Relaxed structures: P63/mmc Ta2GaC(0001) on P-6m2 WC(10-11)

8 cells of Ta2GaC(0001) on 6 of WC(10-11), with [1-540] along [11-2-3]; the film is strained by +1.2% and −1.8% in the plane and +0.4% along its normal. The learned potential PET-MAD placed the film on the substrate, for up to three pairs of terminations. DFT then relaxed up to 6 Å on each side of the interface, with the rest of the substrate held and the rest of the film rigid, and the same atoms of each slab alone.

The interface (58 C, 16 Ga, 32 Ta and 42 W atoms), relaxed in r2SCAN+rVV10:
148
Lattice="-2.9049 7.5774 0 -7.2623 -3.7887 0 0 0 38.4" pbc="T T F"
C -7.265 -0.844 6.575
C -4.36 -0.844 6.575
C -8.717 2.945 6.575
C -5.812 2.945 6.575
C -2.908 2.945 6.575
C -4.36 6.734 6.575
W -5.808 -2.392 6.861
W -7.26 1.397 6.861
W -4.355 1.397 6.861
W -1.45 1.397 6.861
W -5.808 5.185 6.861
W -2.903 5.185 6.861
C -7.263 -2.931 8.417
C -8.715 0.858 8.417
C -5.81 0.858 8.417
C -2.905 0.858 8.417
C -7.263 4.646 8.417
C -4.358 4.646 8.417
W -7.263 -0.765 8.71
W -4.358 -0.765 8.71
W -8.716 3.023 8.71
W -5.811 3.023 8.71
W -2.906 3.023 8.71
W -4.358 6.812 8.71
C -5.811 -1.276 10.312
C -2.906 -1.276 10.312
C -7.264 2.513 10.312
C -4.359 2.513 10.312
C -1.454 2.513 10.312
C -2.906 6.301 10.312
W -7.262 -2.887 10.617
W -8.715 0.901 10.617
W -5.81 0.901 10.617
W -2.905 0.901 10.617
W -7.262 4.69 10.617
W -4.357 4.69 10.617
C -7.262 0.393 12.195
C -4.357 0.393 12.195
C -1.453 0.393 12.195
C -8.715 4.182 12.195
C -5.81 4.182 12.195
C -2.905 4.182 12.195
W -5.81 -1.223 12.509
W -2.905 -1.223 12.509
W -7.262 2.566 12.509
W -4.357 2.566 12.509
W -1.453 2.566 12.509
W -2.905 6.355 12.509
C -7.266 -1.724 14.082
C -4.36 -1.725 14.081
C -8.717 2.065 14.083
C -5.812 2.065 14.086
C -2.908 2.064 14.085
C -4.357 5.851 14.082
W -7.266 0.446 14.389
W -4.364 0.447 14.383
W -1.458 0.448 14.378
W -8.718 4.238 14.381
W -5.809 4.238 14.387
W -2.903 4.233 14.389
C -2.908 -0.054 15.928
C -7.263 3.733 15.93
C -4.354 3.728 15.947
C -2.905 7.523 15.921
C -5.818 -0.047 15.953
C -1.452 3.736 15.961
W -7.27 -1.671 16.289
W -4.357 -1.66 16.278
W -8.712 2.114 16.292
W -5.826 2.109 16.296
W -2.924 2.102 16.297
W -4.346 5.909 16.279
C -5.809 -2.167 17.91
C -4.394 1.564 17.94
C -1.477 1.573 17.91
C -5.782 5.435 17.901
C -2.875 5.441 17.914
C -7.265 1.641 17.976
W -5.884 -0.017 18.127
W -2.916 -0.015 18.082
W -10.142 3.799 18.056
W -7.239 3.818 18.064
W -4.382 3.787 18.098
W -1.537 3.753 18.129
Ta -5.625 -2.427 20.234
Ta -9.535 2.227 20.248
Ta -5.43 5.587 20.205
Ta -1.403 0.91 20.295
Ta -4.441 0.448 20.402
Ta -6.438 2.688 20.356
Ta -7.528 -0.025 20.52
Ta -3.349 3.247 20.523
C -4.162 -1.361 21.523
C -8.156 3.381 21.536
C -3.972 6.687 21.497
C -7.238 -1.828 21.583
C -5.088 3.876 21.615
C -6.122 1.022 21.722
C -3.037 1.49 21.666
C -1.983 4.358 21.697
Ta -6.925 -3.589 22.785
Ta -2.73 -0.28 22.803
Ta -6.762 4.483 22.798
Ta -5.804 -0.753 22.851
Ta -7.855 1.68 22.884
Ta -4.755 2.133 22.895
Ta -1.641 2.575 22.889
Ta -3.687 4.995 22.851
Ga -5.516 -2.476 25.001
Ga -7.513 -0.108 25.001
Ga -4.426 0.365 25.001
Ga -1.34 0.839 25.001
Ga -9.51 2.259 25.001
Ga -6.424 2.733 25.001
Ga -3.337 3.207 25.001
Ga -5.334 5.575 25.001
Ta -6.933 -3.563 27.157
Ta -5.843 -0.721 27.157
Ta -2.757 -0.248 27.157
Ta -7.84 1.647 27.157
Ta -4.754 2.12 27.157
Ta -1.667 2.594 27.157
Ta -6.751 4.488 27.157
Ta -3.665 4.962 27.157
C -7.242 -1.821 28.418
C -4.155 -1.347 28.418
C -6.153 1.02 28.418
C -3.066 1.494 28.418
C -8.15 3.388 28.418
C -5.063 3.862 28.418
C -1.977 4.335 28.418
C -3.974 6.703 28.418
Ta -5.554 -2.448 29.659
Ta -7.551 -0.08 29.659
Ta -4.465 0.394 29.659
Ta -1.379 0.867 29.659
Ta -9.549 2.288 29.659
Ta -6.462 2.762 29.659
Ta -3.376 3.235 29.659
Ta -5.373 5.603 29.659
Ga -6.951 -3.545 31.791
Ga -5.862 -0.703 31.791
Ga -2.775 -0.23 31.791
Ga -7.859 1.664 31.791
Ga -4.772 2.138 31.791
Ga -1.686 2.612 31.791
Ga -6.769 4.506 31.791
Ga -3.683 4.98 31.791

The strained slab of P63/mmc Ta2GaC(0001) alone (16 C, 16 Ga and 32 Ta atoms), relaxed in r2SCAN+rVV10:
64
Lattice="-2.9049 7.5774 0 -7.2623 -3.7887 0 0 0 25.6" pbc="T T F"
Ta -7.552 -0.113 7.15
Ta -5.555 -2.481 7.15
Ta -4.466 0.36 7.15
Ta -1.379 0.834 7.15
Ta -9.55 2.255 7.15
Ta -6.463 2.728 7.15
Ta -3.376 3.202 7.15
Ta -5.374 5.57 7.15
C -7.233 -1.862 8.32
C -4.146 -1.388 8.32
C -6.143 0.98 8.32
C -3.057 1.453 8.32
C -8.14 3.348 8.32
C -5.054 3.821 8.32
C -1.967 4.295 8.32
C -3.965 6.663 8.32
Ta -5.824 -0.768 9.571
Ta -2.737 -0.294 9.571
Ta -7.821 1.6 9.57
Ta -4.734 2.074 9.57
Ta -1.648 2.547 9.571
Ta -9.818 3.968 9.57
Ta -6.732 4.442 9.571
Ta -3.645 4.915 9.57
Ga -5.52 -2.511 11.734
Ga -7.518 -0.143 11.734
Ga -4.431 0.33 11.734
Ga -1.345 0.804 11.734
Ga -9.515 2.225 11.734
Ga -6.428 2.698 11.734
Ga -3.342 3.172 11.734
Ga -5.339 5.54 11.734
Ta -6.937 -3.598 13.89
Ta -5.848 -0.756 13.89
Ta -2.761 -0.283 13.89
Ta -7.845 1.612 13.89
Ta -4.758 2.085 13.89
Ta -1.672 2.559 13.89
Ta -6.756 4.453 13.89
Ta -3.669 4.927 13.89
C -7.247 -1.856 15.151
C -4.16 -1.382 15.151
C -6.157 0.985 15.151
C -3.071 1.459 15.151
C -8.154 3.353 15.151
C -5.068 3.827 15.151
C -1.981 4.301 15.151
C -3.979 6.668 15.151
Ta -5.559 -2.483 16.392
Ta -7.556 -0.115 16.392
Ta -4.47 0.359 16.392
Ta -1.383 0.832 16.392
Ta -9.553 2.253 16.392
Ta -6.467 2.727 16.392
Ta -3.38 3.2 16.392
Ta -5.377 5.568 16.392
Ga -6.956 -3.58 18.524
Ga -5.866 -0.738 18.524
Ga -2.78 -0.265 18.524
Ga -7.863 1.63 18.524
Ga -4.777 2.103 18.524
Ga -1.69 2.577 18.524
Ga -6.774 4.471 18.524
Ga -3.688 4.945 18.524
